Relaxed structures from a DFT study of a vacancy of S in free-standing monolayer WS2 (2H) under 2% biaxial compression

They can include metastable forms and reference structures, such as a clean host or a free molecule. Learned potentials proposed many of the starting structures, and made any amorphous part.

A slab (S71W36, charge -2), relaxed in HSE06:
107
Lattice="18.5744 0 0 -9.2872 16.0859 0 0 0 19" pbc="T T F"
S 0 1.815 7.793
S 3.163 1.79 7.891
S 15.41 1.791 7.885
S -1.571 4.466 7.922
S 1.569 4.459 7.928
S 6.215 1.79 7.999
S 9.286 1.79 8.023
S 12.358 1.79 7.994
S 4.665 4.48 7.999
S 7.747 4.477 8.034
S 10.825 4.478 8.032
S 13.907 4.482 7.993
S 0 7.135 7.991
S 3.105 7.149 8.007
S -3.107 7.152 8.005
S 6.2 7.159 8.042
S 12.372 7.161 8.039
S -4.653 9.832 8.037
S -1.55 9.821 8.02
S 1.55 9.821 8.021
S 4.653 9.831 8.037
S 7.744 9.843 8.05
S 10.83 9.844 8.05
S -6.203 12.52 8.018
S -3.092 12.496 8.017
S 0 12.497 8.019
S 3.092 12.496 8.016
S 6.204 12.52 8.017
S 9.288 12.528 8.029
S -7.763 15.209 7.958
S -4.614 15.172 7.967
S -1.537 15.182 8.008
S 1.537 15.182 8.007
S 4.617 15.173 7.965
S 7.767 15.211 7.957
S 9.286 7.162 8.053
W 1.569 2.562 9.408
W 17.003 2.575 9.399
W 3.119 0.026 9.506
W 15.46 0.03 9.502
W 0.008 0.183 9.504
W 13.932 2.674 9.549
W -0.003 5.297 9.512
W 15.482 5.339 9.549
W 4.642 2.672 9.556
W 7.738 2.679 9.603
W 10.836 2.679 9.6
W 3.09 5.337 9.554
W 6.191 5.36 9.607
W 9.286 5.366 9.623
W 12.381 5.361 9.603
W -4.638 8.038 9.61
W -1.545 8.02 9.584
W 1.545 8.02 9.585
W 4.637 8.037 9.611
W 7.738 8.055 9.63
W 10.835 8.055 9.629
W -6.193 10.743 9.617
W -3.093 10.717 9.606
W 0 10.709 9.6
W 3.093 10.717 9.606
W 6.193 10.744 9.617
W 9.287 10.752 9.624
W -4.642 13.411 9.583
W -1.547 13.398 9.595
W 1.548 13.398 9.593
W 4.643 13.412 9.58
W -7.745 13.452 9.583
W 7.746 13.452 9.581
W -3.093 16.082 9.573
W 0.001 16.081 9.594
W 3.094 16.083 9.569
S 3.025 1.769 11.109
S 15.551 1.774 11.101
S -1.518 4.317 11.055
S 1.512 4.314 11.056
S 13.956 4.447 11.147
S -0.001 7.065 11.131
S -4.667 15.216 11.135
S 4.67 15.219 11.13
S -7.769 15.334 11.106
S 7.774 15.337 11.101
S 6.167 1.779 11.16
S 9.288 1.78 11.179
S 12.409 1.78 11.156
S 4.617 4.447 11.152
S 7.731 4.46 11.192
S 10.843 4.461 11.19
S -3.075 7.104 11.164
S 3.074 7.104 11.166
S 6.18 7.144 11.196
S 12.393 7.144 11.194
S 9.287 7.154 11.207
S -4.64 9.831 11.189
S -1.543 9.802 11.177
S 1.544 9.803 11.177
S 4.64 9.832 11.19
S 7.737 9.855 11.203
S 10.837 9.855 11.203
S -3.1 12.515 11.175
S 0.001 12.503 11.175
S 3.102 12.517 11.173
S -6.202 12.559 11.175
S 6.202 12.561 11.174
S 9.287 12.578 11.176
S -1.556 15.192 11.167
S 1.559 15.193 11.165

A slab (S71W36), relaxed in rev-vdW-DF2:
107
Lattice="18.6587 0 0 -9.3293 16.1589 0 0 0 19" pbc="T T F"
S 0 1.795 7.787
S 3.109 1.813 7.914
S 15.549 1.813 7.913
S -1.57 4.478 7.913
S 1.571 4.478 7.913
S -7.791 15.252 7.914
S 7.791 15.252 7.914
S 6.221 1.802 7.985
S 9.329 1.801 8.003
S 12.437 1.802 7.984
S 4.674 4.494 7.982
S 7.777 4.492 8.01
S 10.881 4.492 8.009
S 13.985 4.494 7.98
S -3.117 7.18 7.983
S 0 7.19 7.961
S 3.117 7.179 7.984
S 6.224 7.182 8.01
S 9.329 7.181 8.018
S 12.434 7.182 8.009
S -4.67 9.872 8.003
S -1.558 9.876 7.99
S 1.558 9.876 7.99
S 4.67 9.871 8.003
S 7.776 9.87 8.01
S 10.883 9.87 8.009
S -6.225 12.562 7.985
S -3.111 12.564 7.991
S 0 12.568 7.993
S 3.11 12.564 7.991
S 6.225 12.562 7.985
S 9.329 12.557 7.982
S -4.657 15.256 7.962
S -1.553 15.263 7.991
S 1.552 15.263 7.991
S 4.657 15.256 7.961
W 0 0.085 9.449
W -1.481 2.65 9.448
W 1.481 2.65 9.448
W 3.081 0.016 9.518
W 15.577 0.016 9.517
W 0 5.353 9.517
W 6.208 0.004 9.577
W 9.329 0.001 9.593
W 12.45 0.004 9.576
W 4.64 2.692 9.564
W 7.766 2.692 9.6
W 10.892 2.692 9.599
W 14.018 2.692 9.563
W -3.097 5.365 9.563
W 3.098 5.365 9.564
W 6.213 5.382 9.601
W 9.329 5.384 9.613
W 12.445 5.382 9.6
W -4.66 8.073 9.599
W -1.553 8.067 9.575
W 1.553 8.067 9.576
W 4.66 8.073 9.6
W 7.773 8.08 9.614
W 10.886 8.08 9.613
W -6.222 10.78 9.6
W -3.111 10.771 9.593
W 0 10.769 9.588
W 3.111 10.771 9.593
W 6.222 10.78 9.6
W 9.329 10.779 9.601
W -7.786 13.486 9.564
W -4.674 13.473 9.577
W -1.558 13.467 9.589
W 1.558 13.467 9.589
W 4.674 13.473 9.576
W 7.786 13.486 9.564
S 2.997 1.795 11.106
S 15.661 1.795 11.105
S -1.499 4.391 11.105
S 1.499 4.391 11.106
S -7.831 15.358 11.107
S 7.83 15.358 11.106
S 6.184 1.793 11.179
S 9.33 1.793 11.195
S 12.475 1.793 11.178
S 4.636 4.472 11.178
S 7.765 4.482 11.204
S 10.895 4.482 11.204
S 14.023 4.472 11.176
S 0 7.133 11.151
S -3.09 7.151 11.178
S 3.09 7.151 11.178
S 6.209 7.176 11.204
S 9.33 7.181 11.213
S 12.45 7.176 11.203
S -4.663 9.875 11.195
S -1.552 9.86 11.183
S 1.552 9.86 11.183
S 4.663 9.876 11.195
S 7.774 9.886 11.204
S 10.885 9.886 11.204
S -6.236 12.599 11.179
S -3.121 12.576 11.183
S 0 12.567 11.186
S 3.121 12.577 11.183
S 6.236 12.6 11.179
S 9.329 12.6 11.178
S -4.707 15.285 11.152
S -1.568 15.266 11.183
S 1.568 15.266 11.183
S 4.707 15.285 11.151

A slab (S71W36, charge -1, net moment 1 μB), relaxed in rev-vdW-DF2:
107
Lattice="18.6587 0 0 -9.3293 16.1589 0 0 0 19" pbc="T T F"
S 0.006 1.804 7.787
S 3.142 1.804 7.884
S 15.532 1.805 7.905
S -1.568 4.47 7.92
S 1.577 4.503 7.89
S -7.801 15.266 7.928
S 7.785 15.254 7.92
S 6.234 1.799 7.973
S 9.332 1.8 7.999
S 12.434 1.8 7.982
S 4.684 4.5 7.966
S 7.785 4.495 8.003
S 10.885 4.493 8.009
S 13.988 4.493 7.985
S -3.115 7.176 7.988
S -0.003 7.182 7.964
S 3.12 7.189 7.975
S 6.23 7.189 8.005
S 9.334 7.187 8.021
S 12.437 7.184 8.016
S -4.671 9.873 8.011
S -1.561 9.873 7.993
S 1.555 9.875 7.989
S 4.671 9.876 8.002
S 7.779 9.878 8.014
S 10.884 9.877 8.018
S -6.229 12.569 7.991
S -3.113 12.561 7.993
S -0.004 12.563 7.993
S 3.105 12.56 7.988
S 6.225 12.566 7.987
S 9.33 12.567 7.993
S 4.644 15.248 7.953
S -4.659 15.254 7.96
S -1.553 15.258 7.986
S 1.547 15.258 7.986
W 1.535 2.66 9.41
W 3.088 0.03 9.511
W 15.552 0.007 9.515
W -0.043 0.113 9.47
W 17.148 2.597 9.452
W 4.652 2.692 9.545
W 0.01 5.341 9.511
W 3.103 5.372 9.545
W 6.211 0.003 9.57
W 9.327 -0.001 9.589
W 12.443 -0.001 9.572
W 7.77 2.692 9.593
W 10.891 2.69 9.598
W 14.014 2.684 9.564
W -3.093 5.361 9.563
W 6.219 5.385 9.591
W 9.332 5.386 9.612
W 12.447 5.381 9.603
W -4.656 8.072 9.605
W -1.552 8.065 9.579
W 1.553 8.067 9.572
W 4.661 8.075 9.595
W 7.775 8.085 9.614
W 10.888 8.084 9.618
W -6.221 10.786 9.607
W -3.11 10.771 9.598
W -0.002 10.766 9.589
W 3.108 10.769 9.591
W 6.221 10.784 9.602
W 9.329 10.787 9.608
W -7.786 13.498 9.57
W -4.672 13.474 9.579
W -1.56 13.465 9.588
W 1.554 13.464 9.586
W 4.666 13.471 9.574
W 7.779 13.494 9.571
S 3.012 1.808 11.099
S 15.641 1.774 11.122
S -1.498 4.364 11.096
S 1.519 4.381 11.091
S 0.004 7.12 11.145
S -4.707 15.293 11.146
S -7.84 15.38 11.105
S 7.804 15.365 11.123
S 6.186 1.796 11.169
S 9.328 1.792 11.19
S 12.469 1.788 11.177
S 4.639 4.473 11.159
S 7.765 4.482 11.197
S 10.894 4.48 11.203
S 14.027 4.467 11.175
S -3.085 7.145 11.182
S 3.092 7.148 11.17
S 6.21 7.176 11.198
S 9.33 7.182 11.213
S 12.452 7.174 11.207
S -4.662 9.876 11.2
S -1.551 9.858 11.187
S 1.551 9.856 11.182
S 4.661 9.875 11.193
S 7.772 9.89 11.206
S 10.885 9.891 11.209
S -6.236 12.609 11.185
S -3.12 12.578 11.187
S -0.002 12.566 11.185
S 3.115 12.573 11.181
S 6.229 12.602 11.181
S 9.328 12.612 11.182
S -1.57 15.266 11.18
S 1.562 15.263 11.179
S 4.691 15.279 11.151

A slab (S71W36, charge -2), relaxed in rev-vdW-DF2:
107
Lattice="18.6587 0 0 -9.3293 16.1589 0 0 0 19" pbc="T T F"
S -0.02 1.785 7.78
S 3.096 1.805 7.937
S 15.533 1.818 7.894
S -1.587 4.536 7.87
S 1.556 4.454 7.942
S -7.749 15.218 7.884
S -4.635 15.248 7.948
S 7.801 15.254 7.914
S 6.208 1.8 7.997
S 9.322 1.803 8.012
S 12.429 1.803 7.978
S 4.651 4.481 8.012
S 7.761 4.487 8.028
S 10.869 4.494 8.014
S 13.97 4.502 7.965
S -3.122 7.199 7.972
S 0.005 7.203 7.951
S 3.107 7.167 7.998
S 6.211 7.173 8.031
S 9.318 7.179 8.029
S 12.426 7.187 8.008
S -4.67 9.874 8.003
S -1.551 9.884 7.987
S 1.566 9.882 7.994
S 4.668 9.867 8.016
S 7.771 9.867 8.021
S 10.88 9.869 8.012
S -6.213 12.554 7.979
S -3.098 12.563 7.988
S 0.011 12.571 7.996
S 3.117 12.566 7.995
S 6.226 12.563 7.986
S 9.329 12.553 7.981
S -1.541 15.264 7.993
S 1.558 15.265 7.993
S 4.675 15.265 7.968
W 0.111 0.058 9.43
W -1.492 2.744 9.398
W 15.599 0.041 9.507
W 1.428 2.579 9.502
W 14.012 2.7 9.542
W -3.102 5.385 9.545
W -0.034 5.374 9.507
W -6.224 16.133 9.514
W 9.337 0 9.599
W 12.454 0.007 9.576
W 4.626 2.672 9.585
W 7.759 2.683 9.614
W 10.892 2.691 9.602
W 3.072 5.358 9.582
W 6.197 5.373 9.622
W 9.321 5.382 9.624
W 12.439 5.389 9.596
W -4.662 8.076 9.597
W -1.551 8.077 9.569
W 1.548 8.075 9.582
W 4.647 8.071 9.616
W 7.765 8.078 9.627
W 10.881 8.08 9.618
W -6.22 10.779 9.601
W -3.106 10.772 9.591
W 0.006 10.773 9.59
W 3.113 10.777 9.603
W 6.221 10.784 9.609
W 9.332 10.779 9.605
W -7.768 13.48 9.559
W -4.661 13.469 9.572
W -1.549 13.468 9.589
W 1.567 13.471 9.593
W 4.678 13.477 9.58
W 7.791 13.489 9.555
W -3.113 16.153 9.581
S 2.989 1.751 11.134
S 15.683 1.84 11.075
S -1.515 4.42 11.112
S 1.458 4.376 11.117
S -0.01 7.138 11.15
S -7.788 15.335 11.134
S 4.731 15.303 11.141
S 7.88 15.374 11.079
S 6.18 1.779 11.194
S 9.333 1.791 11.202
S 12.486 1.798 11.175
S 4.61 4.458 11.193
S 7.757 4.475 11.217
S 10.895 4.483 11.206
S 14.023 4.476 11.159
S 3.074 7.15 11.194
S -3.09 7.158 11.172
S 6.199 7.173 11.218
S 9.327 7.181 11.22
S 12.45 7.178 11.203
S -4.66 9.875 11.192
S -1.55 9.862 11.181
S 1.553 9.868 11.193
S 4.661 9.879 11.206
S 7.774 9.89 11.211
S 10.887 9.888 11.207
S -6.225 12.596 11.179
S -3.112 12.574 11.181
S 0.007 12.57 11.188
S 3.128 12.584 11.193
S 6.244 12.612 11.183
S 9.333 12.607 11.171
S -4.692 15.269 11.158
S -1.557 15.261 11.19
S 1.579 15.27 11.189
